Relaxed point defects in AsNd3Te3 (R3c)

Each is one defect in a periodic cell, named by the atoms that it adds and removes. Nearby atoms may have rearranged, and its site needn't be the most stable one. Unless it was free, the lattice is the bulk crystal's, which may come from another functional.

Nd in place of one As atom (As7Nd25Te24, charge +6), loosely relaxed in r2SCAN+rVV10:
56
Lattice="6.6806 -3.8571 -10.6433 0 7.7141 -10.6433 6.6806 3.8571 10.6433" pbc="T T T"
Nd 6.708 3.767 -19.262
As 6.698 3.86 -16.453
Nd 5.872 1.594 -13.856
Nd 9.027 4.298 -13.896
Nd 5.117 5.695 -13.872
Te 7.656 -0.594 -12.344
Te 2.335 5.239 -12.339
Te 10.031 6.931 -12.342
As 6.685 3.858 -12.101
Te 4.345 1.32 -10.951
Te 10.04 3.09 -10.991
Te 5.668 7.151 -10.982
Nd 7.473 1.615 -9.952
Nd 4.359 4.285 -9.98
Nd 8.223 5.661 -9.96
Te 5.859 -1.006 -8.549
Te 11.228 5.49 -8.495
Te 3.003 6.951 -8.498
As 6.68 3.867 -8.069
Nd 8.575 -1.64 -7.001
Te 9.072 1.461 -7.008
Te 3.427 2.981 -7.029
Nd 0.994 4.915 -6.973
Te 7.556 7.128 -7.031
Nd 10.488 8.264 -7.016
Nd 6.009 1.632 -5.963
Nd 8.946 4.406 -5.977
Nd 5.07 5.579 -5.979
Te 3.371 -0.65 -5.673
Te 4.443 9.001 -5.663
Te 12.255 3.23 -5.644
Nd 11.041 0.413 -4.58
Nd 1.511 1.786 -4.579
Nd 7.483 9.368 -4.588
Te 7.681 -0.544 -4.282
Te 2.372 5.182 -4.267
Te 10 6.931 -4.299
As 6.682 3.838 -4.078
Te 4.391 1.41 -3.115
Te 9.939 3.11 -3.105
Te 5.717 7.041 -3.131
Nd 7.418 1.639 -1.899
Nd 4.38 4.319 -1.902
Nd 8.245 5.61 -1.91
Nd 2.536 0.551 -0.885
Nd 11.618 1.918 -0.888
Nd 5.862 9.092 -0.923
As 6.682 3.878 -0.017
Te 9.029 1.358 0.958
Te 3.314 3.078 0.959
Te 7.657 7.199 0.95
Nd 5.929 1.678 2.032
Nd 8.919 4.329 2.028
Nd 5.148 5.618 2.036
As 6.678 3.859 3.994
As 6.675 3.864 8.061

Nd in place of one As atom (As7Nd25Te24, charge -2, atomic moments summing to 1 μB), relaxed in r2SCAN+rVV10:
56
Lattice="6.6806 -3.8571 -10.6433 0 7.7141 -10.6433 6.6806 3.8571 10.6433" pbc="T T T"
Nd 6.662 3.88 -19.609
As 6.662 3.861 -16.215
Nd 5.906 1.645 -13.921
Nd 8.997 4.315 -13.909
Nd 5.145 5.659 -13.916
Te 7.66 -0.521 -12.366
Te 2.423 5.196 -12.349
Te 10.013 6.886 -12.338
As 6.687 3.862 -12.069
Te 4.313 1.365 -11.003
Te 10.032 3.039 -11.008
Te 5.705 7.152 -10.973
Nd 7.427 1.626 -9.956
Nd 4.379 4.33 -9.936
Nd 8.257 5.614 -9.946
Te 11.172 5.456 -8.451
Te 3.041 6.952 -8.459
Te 5.831 -0.802 -8.442
As 6.693 3.848 -8.066
Te 7.571 7.128 -7.052
Nd 8.434 -1.807 -6.97
Te 9.065 1.411 -7.015
Te 3.39 3.011 -7.025
Nd 0.92 5.138 -7.044
Nd 10.636 8.21 -7.002
Nd 5.971 1.597 -5.987
Nd 8.946 4.358 -5.967
Nd 5.094 5.596 -5.977
Te 3.352 -0.668 -5.664
Te 12.28 3.238 -5.659
Te 4.423 8.994 -5.679
Nd 11.072 0.397 -4.609
Nd 1.516 1.762 -4.631
Nd 7.477 9.348 -4.638
Te 7.67 -0.487 -4.265
Te 2.402 5.208 -4.287
Te 9.966 6.87 -4.28
As 6.659 3.842 -4.077
Te 4.332 1.38 -3.087
Te 9.958 3.047 -3.076
Te 5.731 7.127 -3.068
Nd 7.397 1.658 -1.909
Nd 4.414 4.297 -1.93
Nd 8.212 5.601 -1.911
Nd 2.383 0.471 -0.779
Nd 11.765 1.826 -0.812
Nd 5.933 9.283 -0.774
As 6.682 3.863 -0.03
Te 9.092 1.351 0.969
Te 3.31 3.03 0.988
Te 7.658 7.166 0.968
Nd 5.955 1.682 2.032
Nd 8.934 4.31 2.027
Nd 5.142 5.602 2.023
As 6.689 3.846 3.939
As 6.689 3.853 7.908

Nd in place of one As atom (As7Nd25Te24, charge +3, atomic moments summing to 1.6 μB), loosely relaxed in r2SCAN+rVV10:
56
Lattice="6.6806 -3.8571 -10.6433 0 7.7141 -10.6433 6.6806 3.8571 10.6433" pbc="T T T"
Nd 6.719 3.831 -19.669
As 6.695 3.854 -16.199
Nd 5.905 1.626 -13.899
Nd 9.002 4.278 -13.904
Nd 5.154 5.641 -13.913
Te 7.673 -0.579 -12.351
Te 2.372 5.201 -12.345
Te 10.038 6.919 -12.341
As 6.694 3.843 -12.057
Te 4.345 1.326 -10.98
Te 10.054 3.064 -10.989
Te 5.694 7.131 -10.991
Nd 7.478 1.591 -9.933
Nd 4.345 4.284 -9.949
Nd 8.247 5.643 -9.945
Te 5.798 -0.877 -8.456
Te 11.214 5.442 -8.465
Te 3.077 6.963 -8.441
As 6.692 3.852 -8.067
Nd 8.417 -1.81 -6.958
Te 9.062 1.393 -7.006
Te 3.388 3.019 -7.023
Nd 0.926 5.162 -6.976
Te 7.616 7.125 -7.03
Nd 10.709 8.187 -6.992
Nd 5.97 1.613 -5.973
Nd 8.975 4.351 -5.981
Nd 5.111 5.589 -5.973
Te 3.349 -0.696 -5.661
Te 12.288 3.23 -5.659
Te 4.423 9.01 -5.653
Nd 11.066 0.407 -4.605
Nd 1.518 1.767 -4.611
Nd 7.477 9.35 -4.605
Te 7.683 -0.52 -4.263
Te 2.413 5.166 -4.271
Te 9.979 6.888 -4.286
As 6.698 3.824 -4.086
Te 4.386 1.388 -3.118
Te 9.965 3.08 -3.101
Te 5.731 7.044 -3.12
Nd 7.436 1.624 -1.893
Nd 4.377 4.29 -1.899
Nd 8.245 5.593 -1.908
Nd 2.495 0.486 -0.855
Nd 11.7 1.897 -0.852
Nd 5.879 9.148 -0.879
As 6.68 3.858 -0.023
Te 9.089 1.339 0.984
Te 3.297 3.024 0.987
Te 7.657 7.199 0.977
Nd 5.923 1.647 2.039
Nd 8.96 4.308 2.036
Nd 5.154 5.619 2.04
As 6.686 3.842 3.928
As 6.688 3.852 7.929

Nd in place of one As atom (As7Nd25Te24, charge +1, atomic moments summing to 1.6 μB), relaxed in r2SCAN+rVV10:
56
Lattice="6.6806 -3.8571 -10.6433 0 7.7141 -10.6433 6.6806 3.8571 10.6433" pbc="T T T"
Nd 6.729 3.843 -19.632
As 6.687 3.846 -16.191
Nd 5.908 1.61 -13.898
Nd 8.978 4.298 -13.929
Nd 5.133 5.626 -13.941
Te 7.676 -0.562 -12.364
Te 9.993 6.895 -12.351
Te 2.389 5.193 -12.346
As 6.683 3.844 -12.066
Te 4.34 1.342 -10.98
Te 10.036 3.058 -11.01
Te 5.696 7.138 -11.021
Nd 7.468 1.592 -9.94
Nd 4.354 4.294 -9.947
Nd 8.242 5.634 -9.945
Te 5.813 -0.836 -8.425
Te 11.19 5.42 -8.441
Te 3.112 6.953 -8.419
As 6.695 3.846 -8.061
Nd 10.683 8.215 -7.064
Nd 8.426 -1.813 -6.966
Te 9.072 1.406 -7.01
Te 3.393 3.002 -7.025
Nd 0.944 5.153 -6.98
Te 7.599 7.122 -7.041
Nd 5.969 1.601 -5.98
Nd 8.991 4.345 -5.969
Nd 5.108 5.598 -5.971
Te 3.335 -0.688 -5.665
Te 12.288 3.234 -5.652
Te 4.435 9.018 -5.641
Nd 11.061 0.413 -4.595
Nd 1.508 1.751 -4.612
Nd 7.481 9.325 -4.595
Te 7.651 -0.512 -4.265
Te 2.427 5.194 -4.257
Te 9.994 6.875 -4.304
As 6.7 3.832 -4.091
Te 4.377 1.39 -3.112
Te 5.733 7.056 -3.102
Te 9.993 3.062 -3.047
Nd 7.445 1.641 -1.906
Nd 4.389 4.287 -1.905
Nd 8.248 5.602 -1.917
Nd 2.455 0.478 -0.836
Nd 11.794 1.769 -0.769
Nd 5.865 9.21 -0.838
As 6.682 3.878 -0.037
Te 9.045 1.337 0.963
Te 3.307 3.041 0.984
Te 7.674 7.196 0.979
Nd 5.916 1.654 2.032
Nd 8.961 4.298 2.022
Nd 5.16 5.635 2.03
As 6.683 3.845 3.92
As 6.699 3.836 7.894

Nd in place of one As atom (As7Nd25Te24, charge +5, atomic moments summing to 0.5 μB), loosely relaxed in r2SCAN+rVV10:
56
Lattice="6.6806 -3.8571 -10.6433 0 7.7141 -10.6433 6.6806 3.8571 10.6433" pbc="T T T"
Nd 6.85 3.896 -19.481
As 6.706 3.819 -16.417
Nd 5.89 1.607 -13.905
Nd 9.034 4.277 -13.895
Nd 5.143 5.664 -13.894
Te 7.66 -0.6 -12.346
Te 2.35 5.217 -12.331
Te 10.047 6.919 -12.345
As 6.697 3.843 -12.097
Te 4.345 1.318 -10.982
Te 10.056 3.081 -10.953
Te 5.698 7.125 -10.997
Nd 7.473 1.606 -9.951
Nd 4.365 4.27 -9.97
Nd 8.258 5.658 -9.943
Te 5.792 -0.915 -8.511
Te 11.295 5.571 -8.503
Te 3.088 6.925 -8.484
As 6.692 3.86 -8.069
Te 9.072 1.426 -7.01
Te 3.414 2.987 -7.025
Nd 0.975 4.991 -6.992
Te 7.588 7.117 -7.022
Nd 10.589 8.231 -6.998
Nd 8.471 -1.723 -6.939
Nd 6 1.615 -5.976
Nd 8.962 4.381 -5.99
Nd 5.09 5.578 -5.962
Te 3.346 -0.672 -5.654
Te 12.258 3.229 -5.678
Te 4.432 8.987 -5.652
Nd 11.044 0.392 -4.596
Nd 1.498 1.774 -4.599
Nd 7.477 9.335 -4.578
Te 7.687 -0.528 -4.25
Te 2.384 5.159 -4.27
Te 9.984 6.913 -4.286
As 6.698 3.825 -4.083
Te 4.4 1.412 -3.128
Te 9.951 3.092 -3.108
Te 5.712 7.041 -3.097
Nd 7.427 1.631 -1.889
Nd 4.37 4.307 -1.888
Nd 8.238 5.597 -1.902
Nd 2.563 0.524 -0.922
Nd 11.62 1.912 -0.895
Nd 5.875 9.126 -0.831
As 6.664 3.846 -0.011
Te 9.04 1.331 0.972
Te 3.272 3.013 0.987
Te 7.665 7.15 0.971
Nd 5.915 1.638 2.041
Nd 8.955 4.293 2.032
Nd 5.161 5.568 2.037
As 6.685 3.824 3.981
As 6.692 3.86 8.048

Nd in place of one As atom (As7Nd25Te24, charge -1, atomic moments summing to 1.6 μB), loosely relaxed in r2SCAN+rVV10:
56
Lattice="6.6806 -3.8571 -10.6433 0 7.7141 -10.6433 6.6806 3.8571 10.6433" pbc="T T T"
Nd 6.663 3.855 -19.619
As 6.673 3.864 -16.206
Nd 5.907 1.644 -13.921
Nd 9.005 4.305 -13.907
Nd 5.136 5.666 -13.92
Te 7.662 -0.526 -12.369
Te 2.413 5.19 -12.351
Te 10.016 6.898 -12.337
As 6.687 3.862 -12.072
Te 4.326 1.35 -11.003
Te 10.05 3.063 -10.997
Te 5.687 7.15 -10.976
Nd 8.234 5.625 -9.957
Nd 7.453 1.62 -9.948
Nd 4.359 4.303 -9.939
Te 5.814 -0.799 -8.434
Te 11.158 5.417 -8.446
Te 3.064 6.952 -8.45
As 6.693 3.847 -8.065
Te 7.59 7.138 -7.055
Nd 8.422 -1.807 -7.005
Te 9.068 1.399 -7.01
Te 3.389 3.015 -7.012
Nd 0.932 5.136 -7.033
Nd 10.667 8.212 -7.048
Nd 5.966 1.604 -5.979
Nd 8.957 4.346 -5.964
Nd 5.101 5.598 -5.976
Te 3.335 -0.692 -5.664
Te 12.275 3.256 -5.661
Te 4.409 9.022 -5.664
Nd 11.08 0.423 -4.589
Nd 1.5 1.764 -4.626
Nd 7.46 9.351 -4.603
Te 7.681 -0.5 -4.274
Te 2.409 5.198 -4.284
Te 9.962 6.894 -4.304
As 6.669 3.839 -4.079
Te 4.338 1.377 -3.09
Te 9.96 3.059 -3.072
Te 5.719 7.106 -3.088
Nd 7.409 1.655 -1.9
Nd 4.401 4.295 -1.918
Nd 8.215 5.606 -1.915
Nd 2.375 0.474 -0.787
Nd 11.765 1.834 -0.783
Nd 5.924 9.268 -0.802
As 6.682 3.875 -0.035
Te 9.076 1.34 0.971
Te 3.315 3.037 0.974
Te 7.665 7.177 0.966
Nd 5.946 1.694 2.031
Nd 8.934 4.309 2.026
Nd 5.15 5.61 2.029
As 6.687 3.843 3.938
As 6.684 3.864 7.923

Nd in place of one As atom (As7Nd25Te24, charge -3, atomic moments summing to 0.6 μB), loosely relaxed in r2SCAN+rVV10:
56
Lattice="6.6806 -3.8571 -10.6433 0 7.7141 -10.6433 6.6806 3.8571 10.6433" pbc="T T T"
Nd 6.686 3.858 -19.585
As 6.672 3.864 -16.216
Nd 5.921 1.651 -13.939
Nd 8.948 4.326 -13.913
Nd 5.132 5.668 -13.895
Te 7.656 -0.504 -12.373
Te 2.417 5.204 -12.338
Te 10.019 6.873 -12.341
As 6.669 3.864 -12.06
Te 4.308 1.354 -10.994
Te 10.035 3.037 -11.013
Te 5.722 7.158 -10.972
Nd 7.412 1.632 -9.954
Nd 4.406 4.333 -9.944
Nd 8.264 5.609 -9.94
Te 5.848 -0.827 -8.451
Te 11.174 5.449 -8.455
Te 3.063 6.931 -8.462
As 6.691 3.856 -8.064
Te 7.579 7.135 -7.054
Te 9.07 1.425 -7.016
Te 3.386 3.007 -7.013
Nd 0.911 5.142 -7.038
Nd 10.64 8.206 -7.007
Nd 8.445 -1.793 -6.946
Nd 5.981 1.589 -6.008
Nd 8.93 4.366 -5.967
Nd 5.1 5.59 -5.975
Te 3.364 -0.67 -5.668
Te 12.275 3.232 -5.66
Te 4.43 8.977 -5.681
Nd 11.067 0.391 -4.612
Nd 1.509 1.761 -4.629
Nd 7.477 9.355 -4.647
Te 7.659 -0.482 -4.26
Te 2.41 5.22 -4.292
Te 9.97 6.872 -4.276
As 6.652 3.838 -4.08
Te 4.319 1.376 -3.07
Te 9.958 3.038 -3.075
Te 5.756 7.139 -3.053
Nd 7.374 1.673 -1.923
Nd 4.429 4.31 -1.947
Nd 8.217 5.593 -1.911
Nd 2.336 0.484 -0.793
Nd 11.776 1.822 -0.806
Nd 5.948 9.295 -0.765
As 6.677 3.867 -0.024
Te 9.104 1.348 0.97
Te 3.305 3.013 0.989
Te 7.644 7.159 0.967
Nd 5.96 1.682 2.03
Nd 8.922 4.314 2.027
Nd 5.132 5.595 2.018
As 6.681 3.849 3.939
As 6.681 3.852 7.885

Te in place of one As atom (As15Nd48Te49, charge +1), relaxed in r2SCAN+rVV10:
112
Lattice="0 0 15.965 0 -15.4282 5.3217 13.3612 -7.7141 -5.3217" pbc="T T T"
Te 13.355 -7.71 -4.048
Te 11.001 -10.218 -3.014
Nd 10.938 -7.267 -1.836
Te 7.667 -8.266 -1.683
As 13.358 -15.431 -1.378
As 6.671 -3.852 -1.377
Nd 8.998 -11.125 -0.603
Te 10.993 -17.942 -0.379
Te 4.312 -6.352 -0.357
Te 12.373 -12.159 -0.337
Nd 11.036 -14.994 0.732
Nd 7.423 -6.078 0.73
Nd 4.352 -3.4 0.73
Te 7.661 -15.99 0.966
Te 10.009 -8.525 1.001
Te 0.977 -4.404 0.98
As 6.679 -11.561 1.281
Nd 8.996 -18.837 2.057
Nd 12.606 -9.942 2.058
Nd 2.32 -7.266 2.058
Te 12.373 -19.85 2.314
Te 10.024 -12.378 2.298
Te 5.696 -8.271 2.31
Nd 7.441 -13.795 3.375
Nd 4.368 -11.106 3.391
Nd 8.218 -9.794 3.392
Nd 0.808 -2.311 3.48
Te 10.009 -16.237 3.635
Te 0.988 -12.138 3.629
Te 9.046 -6.343 3.63
Te 3.325 -4.655 3.644
As 13.356 -7.711 3.936
Nd 2.443 -14.954 4.612
Nd 12.604 -17.65 4.71
Nd 11.808 -13.665 4.697
Nd 5.922 -6.078 4.715
Te 5.687 -15.98 4.949
Te 10.004 -20.074 4.984
Te 10.993 -10.215 4.953
Te 3.342 -8.521 4.969
As 6.681 -11.572 5.275
Nd 8.215 -17.495 6.048
Nd 0.752 -9.95 6.043
Nd 11.041 -7.274 6.031
Nd 1.545 -5.951 6.054
Te 9.046 -14.063 6.283
Te 3.326 -12.38 6.306
Te 7.66 -8.27 6.292
Te 2.38 -2.495 6.315
As 6.668 -3.855 6.604
Nd 11.81 -21.356 7.388
Nd 5.926 -13.79 7.37
Nd 8.995 -11.119 7.369
Nd 5.133 -9.789 7.381
Te 10.991 -17.925 7.616
Te 3.344 -16.223 7.633
Te 12.397 -12.161 7.573
Te 4.311 -6.361 7.625
As 6.673 -19.276 7.933
As 0.005 -7.727 7.935
Nd 11.04 -14.983 8.704
Nd 7.419 -6.086 8.704
Nd 4.364 -3.414 8.719
Nd 1.592 -13.563 8.807
Te 7.659 -15.977 8.95
Te 2.369 -10.218 8.958
Te 10.016 -8.506 8.955
Te 0.978 -4.425 8.954
As 6.682 -11.566 9.266
Nd 12.561 -10.061 9.923
Nd 8.986 -18.821 10.02
Nd 5.136 -17.502 10.043
Nd 2.323 -7.27 10.044
Te 12.378 -19.844 10.282
Te 4.338 -14.061 10.302
Te 10.038 -12.37 10.274
Te 5.703 -8.277 10.292
As 0.001 -15.427 10.58
As 6.688 -3.86 10.597
Nd 0.764 -2.222 11.341
Nd 7.45 -13.796 11.367
Nd 4.371 -11.114 11.38
Nd 8.235 -9.792 11.37
Te 10.017 -16.229 11.615
Te 0.976 -12.118 11.64
Te 9.06 -6.353 11.621
Te 3.33 -4.663 11.62
As 0.001 -7.718 11.924
Nd 12.615 -17.647 12.682
Nd 2.324 -14.978 12.71
Nd 11.818 -13.651 12.7
Nd 5.924 -6.08 12.694
Te 9.995 -20.084 12.898
Te 5.701 -15.989 12.945
Te 3.35 -8.52 12.951
As 6.695 -11.563 13.255
As 0.005 -0.002 13.26
Nd 8.219 -17.504 14.024
Nd 0.759 -9.935 14.033
Nd 1.556 -5.951 14.03
Te 9.061 -14.068 14.27
Te 3.344 -12.373 14.282
Te 2.357 -2.495 14.268
Nd 11.73 -21.265 15.253
Nd 5.945 -13.79 15.334
Nd 5.136 -9.786 15.369
Te 3.347 -16.234 15.601
As 0.006 -7.708 15.917
Nd 1.537 -13.648 16.67
Te 2.374 -10.208 16.933
Nd 5.132 -17.513 18.013
Te 4.332 -14.047 18.215

As in place of one Te atom (As17Nd48Te47, charge -1), relaxed in r2SCAN+rVV10:
112
Lattice="0 0 15.965 0 -15.4282 5.3217 13.3612 -7.7141 -5.3217" pbc="T T T"
As 13.338 -7.726 -4.038
Te 10.994 -10.226 -3.027
Nd 11.029 -7.266 -1.934
Te 7.669 -8.281 -1.705
As 13.35 -15.387 -1.397
As 6.68 -3.862 -1.386
Nd 8.998 -11.119 -0.599
Te 10.994 -17.916 -0.364
Te 12.382 -12.125 -0.371
Te 4.314 -6.359 -0.364
Nd 11.052 -14.969 0.71
Nd 7.441 -6.091 0.712
Nd 4.362 -3.412 0.723
Te 7.649 -15.989 0.969
Te 10.015 -8.521 0.982
Te 0.992 -4.416 0.975
As 6.675 -11.571 1.279
Nd 9.005 -18.829 2.054
Nd 12.603 -9.937 2.05
Nd 2.292 -7.252 2.058
Te 12.387 -19.843 2.304
Te 4.303 -14.069 2.296
Te 10.027 -12.376 2.304
Te 5.713 -8.276 2.306
As 6.685 -3.859 2.607
Nd 7.43 -13.793 3.373
Nd 4.357 -11.123 3.387
Nd 8.226 -9.806 3.407
Nd 0.754 -2.226 3.377
Te 10.025 -16.233 3.628
Te 0.972 -12.123 3.62
Te 9.052 -6.347 3.628
Te 3.346 -4.669 3.64
As 13.356 -7.714 3.94
Nd 12.614 -17.643 4.714
Nd 2.293 -14.99 4.714
Nd 11.818 -13.647 4.722
Nd 5.937 -6.084 4.717
Te 10.032 -20.084 4.976
Te 5.702 -15.994 4.953
Te 10.987 -10.219 4.988
Te 3.342 -8.52 4.968
As 6.685 -11.584 5.278
Nd 8.233 -17.503 6.044
Nd 0.755 -9.934 6.035
Nd 11.033 -7.263 6.047
Nd 1.546 -5.933 6.044
Te 9.047 -14.082 6.277
Te 3.33 -12.386 6.29
Te 7.671 -8.287 6.297
Te 2.371 -2.488 6.291
As 13.355 -15.405 6.602
Nd 11.818 -21.356 7.382
Nd 5.918 -13.802 7.355
Nd 5.153 -9.8 7.374
Nd 9.083 -11.195 7.513
Te 10.986 -17.857 7.631
Te 3.341 -16.24 7.622
Te 12.37 -12.127 7.643
Te 4.313 -6.352 7.627
As 0.009 -7.712 7.93
As 13.354 -7.722 7.931
Nd 1.549 -13.65 8.709
Nd 7.438 -6.094 8.703
Nd 4.368 -3.403 8.703
Nd 10.958 -14.849 8.787
Te 7.653 -15.992 8.943
Te 2.383 -10.206 8.95
Te 10.015 -8.488 8.955
Te 0.978 -4.413 8.953
As 6.684 -11.587 9.25
Nd 9.005 -18.83 10.029
Nd 5.135 -17.5 10.043
Nd 2.325 -7.265 10.038
Nd 12.526 -10.01 10.051
Te 12.379 -19.832 10.283
Te 4.319 -14.064 10.275
As 10.019 -12.359 10.293
Te 5.745 -8.305 10.289
As 0.001 -15.426 10.591
As 13.345 -15.407 10.588
As 6.687 -3.86 10.593
Nd 7.584 -13.752 11.296
Nd 8.291 -9.9 11.318
Nd 4.387 -11.132 11.374
Nd 0.753 -2.225 11.367
Te 10.009 -16.236 11.624
Te 0.975 -12.121 11.616
Te 9.058 -6.342 11.614
Te 3.346 -4.67 11.616
As 6.68 -19.282 11.922
Nd 11.719 -13.546 12.584
Nd 12.611 -17.617 12.695
Nd 2.325 -14.968 12.692
Nd 5.934 -6.095 12.685
Te 10.021 -20.088 12.948
Te 5.713 -15.966 12.928
Te 3.343 -8.527 12.94
As 6.701 -11.579 13.252
Nd 8.22 -17.503 14.028
Nd 0.726 -9.907 14.02
Nd 1.547 -5.936 14.024
Te 9.053 -14.066 14.28
Te 3.342 -12.378 14.281
Te 2.355 -2.504 14.274
Nd 5.934 -13.795 15.33
Nd 11.82 -21.367 15.363
Nd 5.142 -9.791 15.358
Te 3.344 -16.239 15.595
Nd 1.539 -13.653 16.686
Te 2.372 -10.199 16.928
Nd 5.127 -17.514 18.02
